Relaxed structures from a DFT study of the aqueous cleavage of the Si-O bond of SiF3-OSi(OH)3 (a cluster model of SiO2) by water (helped by HF); 3 further explicit waters

They can include metastable forms and fragments. Learned potentials proposed many of the starting structures.

The reactants' complex (4 F, 12 H, 8 O and 2 Si atoms, singlet), relaxed in B3LYP-D4 in a continuum of water:
26
pbc="F F F"
O 0.768 0.855 -2.139
Si 1.726 -0.02 -1.174
O 3.257 0.032 -1.731
O 1.388 -1.601 -1.074
O 1.646 0.643 0.342
Si 2.072 0.672 1.863
F 3.563 1.218 1.998
F 2.105 -0.744 2.573
F 1.2 1.669 2.73
O -1.007 -2.172 -0.042
F -1.648 1.468 -1.427
O -1.651 1.82 0.91
O -0.716 -0.323 1.91
O -2.742 -0.96 -1.688
H -0.158 1.1 -1.865
H 3.638 0.887 -1.979
H 0.51 -1.882 -0.7
H -1.259 -3.088 0.151
H -1.693 -1.811 -0.67
H -1.644 1.677 -0.2
H -1.041 2.544 1.135
H -1.283 0.959 1.346
H -1.138 -0.595 2.739
H -0.859 -1.066 1.268
H -2.378 -0.043 -1.661
H -2.657 -1.24 -2.612

The products' complex (4 F, 12 H, 8 O and 2 Si atoms, singlet), relaxed in B3LYP-D4 in a continuum of water:
26
pbc="F F F"
O -1.99 -0.118 -0.473
Si -0.885 0.525 -1.473
O -1.558 1.7 -2.39
O -0.454 -0.683 -2.512
O 0.403 1.146 -0.692
Si -0.24 2.755 1.821
F -1.438 2.885 0.783
F 1.068 3.361 1.15
F -0.589 3.812 2.967
O -0.028 1.329 2.46
F -1.064 -0.835 1.848
O 2.43 -0.43 0.265
O 0.686 -2.281 0.935
O -0.12 -3.148 -1.334
H -1.699 -0.417 0.429
H -1.821 2.53 -1.964
H 0.18 -0.491 -3.22
H 1.421 -1.633 0.7
H -0.075 -1.7 1.351
H 3.097 -0.692 -0.392
H 2.929 -0.042 1.003
H 1.129 0.57 -0.357
H -0.462 0.441 2.195
H 0.338 -2.663 0.042
H -0.977 -3.6 -1.294
H -0.281 -2.321 -1.849

An intermediate (4 F, 12 H, 8 O and 2 Si atoms, singlet), relaxed in B3LYP-D4 in a continuum of water:
26
pbc="F F F"
O -0.347 3.36 0.898
Si -0.269 1.898 0.171
O 0.54 2.138 -1.239
O -1.751 1.367 -0.23
O 0.535 0.799 1.065
Si 0.373 0.004 2.501
F 1.673 -1.031 2.112
F 1.197 0.466 3.83
F -0.608 -1.317 2.541
O 2.07 -2.027 -0.366
F -0.931 0.958 2.994
O -0.132 -1.829 -1.639
O -2.049 -1.348 0.089
O 0.037 0.223 -3.146
H -0.746 3.409 1.78
H 0.776 0.138 -3.77
H -1.949 0.405 -0.143
H 0.757 -1.899 -1.116
H 2.759 -1.495 -0.796
H -2.895 -1.799 -0.065
H 1.439 2.501 -1.222
H -0.877 -1.673 -0.975
H 1.967 -1.641 0.533
H -1.78 -1.573 1
H 0.277 0.971 -2.549
H -0.067 -1.003 -2.257

An intermediate (4 F, 12 H, 8 O and 2 Si atoms, singlet), relaxed in B3LYP-D4 in a continuum of water:
26
pbc="F F F"
O 2.126 -0.454 0.328
Si 1.244 -0.684 1.707
O 0.154 -1.878 1.581
O 2.197 -1.151 2.945
O 0.552 0.754 1.969
Si -0.518 1.962 1.759
F -2.06 1.7 2.2
F -0.019 3.264 0.924
F -0.192 2.717 3.204
O -1.076 1.324 0.084
F -1.817 -1.993 -2.415
O 0.893 1.005 -1.636
O -0.192 -0.599 -3.508
O -2.018 -1.129 0.12
H 2.679 -1.182 0.003
H -0.667 -1.702 1.056
H 2.997 -0.643 3.145
H -0.369 1.297 -0.629
H -1.527 0.424 0.079
H -1.108 -1.406 -2.884
H 1.39 1.783 -1.934
H 1.487 0.508 -1.023
H 0.258 -0.006 -2.847
H 0.512 -1.131 -3.914
H -2.904 -1.286 0.483
H -2.021 -1.494 -0.796

An intermediate (4 F, 12 H, 8 O and 2 Si atoms, singlet), relaxed in B3LYP-D4 in a continuum of water:
26
pbc="F F F"
O 1.814 1.135 -1.032
Si 1.968 0.106 0.247
O 2.014 -1.409 -0.389
O 3.359 0.312 1.067
O 0.644 0.4 1.12
Si -0.439 -0.399 2.096
F -1.539 0.926 1.975
F -0.391 -0.129 3.708
F 0.597 -1.72 2.301
O -0.546 -2.348 -0.974
F -1.412 -0.868 -2.588
O -0.583 1.468 -2.078
O -1.559 -1.42 1.379
O -1.93 2.456 -0.194
H 2.531 1.195 -1.683
H 2.393 -2.123 0.149
H 3.485 1.099 1.618
H 0.409 -2.123 -0.86
H -0.971 -2.121 -0.103
H -1.005 -1.576 -1.825
H 0.352 1.367 -1.721
H -0.926 0.538 -2.295
H -1.168 1.865 -1.307
H -2.4 -0.995 1.15
H -1.813 1.899 0.611
H -2.884 2.463 -0.372

An intermediate (4 F, 12 H, 8 O and 2 Si atoms, singlet), relaxed in B3LYP-D4 in a continuum of water:
26
pbc="F F F"
O 0.549 -2.305 -0.266
Si -0.408 -1.321 -1.155
O -1.629 -2.21 -1.75
O 0.441 -0.64 -2.339
O -0.991 -0.164 -0.086
Si -2.013 1.355 -0.379
F -3.047 0.79 0.735
F -2.959 2.691 -0.687
F -2.204 0.809 -1.9
O -0.698 2.234 0.101
F 2.434 1.002 -1.896
O 1.912 1.534 0.34
O 2.101 -0.854 1.622
O -0.451 -0.37 2.31
H 0.144 -2.959 0.326
H -2.335 -1.784 -2.259
H 1.197 -0.018 -2.178
H -0.82 3.197 0.111
H -0.763 -0.294 0.966
H 2.904 -1.182 2.054
H -0.898 -1.124 2.728
H 2.217 1.265 -0.856
H 1.844 -1.52 0.952
H 0.946 1.76 0.335
H 0.515 -0.586 2.31
H 2.01 0.695 0.86
